Relaxed point defects in Hf2Al4C5 (R-3m)

Each is one defect in a periodic cell, named by the atoms that it adds and removes. Nearby atoms may have rearranged, and its site needn't be the most stable one. Unless it was free, the lattice is the bulk crystal's, which may come from another functional.

One interstitial Ni atom (Al28C35Hf14Ni), relaxed in PBEsol with the lattice free:
78
Lattice="-8.2895 -2.8716 0 14.9211 -2.8716 0 24.8684 -4.7859 13.6134" pbc="T T T"
Hf 0.01 -3.831 1.282
Hf 3.322 -3.827 1.28
Hf 6.627 -3.823 1.282
Hf 9.943 -3.84 1.282
Hf 13.264 -3.831 1.277
Hf 1.659 -0.967 1.28
Hf 4.968 -0.957 1.28
C 4.973 -4.769 2.64
C 11.589 -4.8 2.64
C 14.939 -4.797 2.64
C 1.643 -4.781 2.661
C 8.303 -4.779 2.661
C 3.316 -1.917 2.665
C 6.633 -1.933 2.661
Al 13.265 -5.804 3.508
Al 6.682 -5.715 3.508
Al 11.554 -2.846 3.508
Al 9.944 -5.753 3.561
Al 16.588 -5.746 3.561
Al 4.97 -2.867 3.561
Al 8.29 -2.874 3.564
Ni 13.264 -3.831 4.923
C 9.883 -5.763 5.518
C 16.627 -5.794 5.518
C 13.263 -5.696 5.522
C 19.913 -5.681 5.518
C 8.29 -2.874 5.523
C 11.649 -2.899 5.522
C 14.878 -2.9 5.522
Al 8.254 -4.788 5.878
Al 18.237 -4.788 5.889
Al 21.571 -4.757 5.878
Al 24.887 -4.82 5.878
Al 11.483 -4.858 6.003
Al 15.043 -4.86 6.003
Al 4.975 -4.648 6.003
Al 23.211 -5.746 7.732
Al 9.893 -5.761 7.814
Al 16.62 -5.785 7.814
Al 26.539 -5.754 7.809
Al 13.265 -5.731 7.809
Al 19.909 -5.691 7.814
Al 14.908 -2.881 7.809
C 23.182 -7.652 8.047
C 21.575 -4.767 8.047
C 24.876 -4.818 8.047
C 19.894 -7.63 8.061
C 11.58 -4.804 8.061
C 14.948 -4.802 8.061
C 18.237 -4.788 8.074
Al 26.518 -7.667 10.02
Al 19.894 -7.649 10.02
Al 23.198 -7.649 10.009
Al 14.932 -4.793 10.02
Al 18.237 -4.788 10.026
Al 21.569 -4.783 10.009
Al 24.866 -4.805 10.009
C 24.861 -8.613 10.88
C 28.187 -8.617 10.872
C 16.579 -5.754 10.88
C 19.902 -5.741 10.88
C 23.211 -5.746 10.889
C 26.526 -5.748 10.872
C 29.841 -5.744 10.872
Hf 29.844 -9.574 12.27
Hf 18.235 -6.705 12.273
Hf 21.552 -6.701 12.27
Hf 24.868 -6.705 12.27
Hf 28.185 -6.703 12.272
Hf 31.5 -6.7 12.273
Hf 34.819 -6.704 12.273
C 19.891 -7.663 13.571
C 23.209 -7.661 13.581
C 26.532 -7.662 13.571
C 29.841 -7.655 13.571
C 33.158 -7.66 13.572
C 36.475 -7.658 13.581
C 24.871 -4.79 13.581
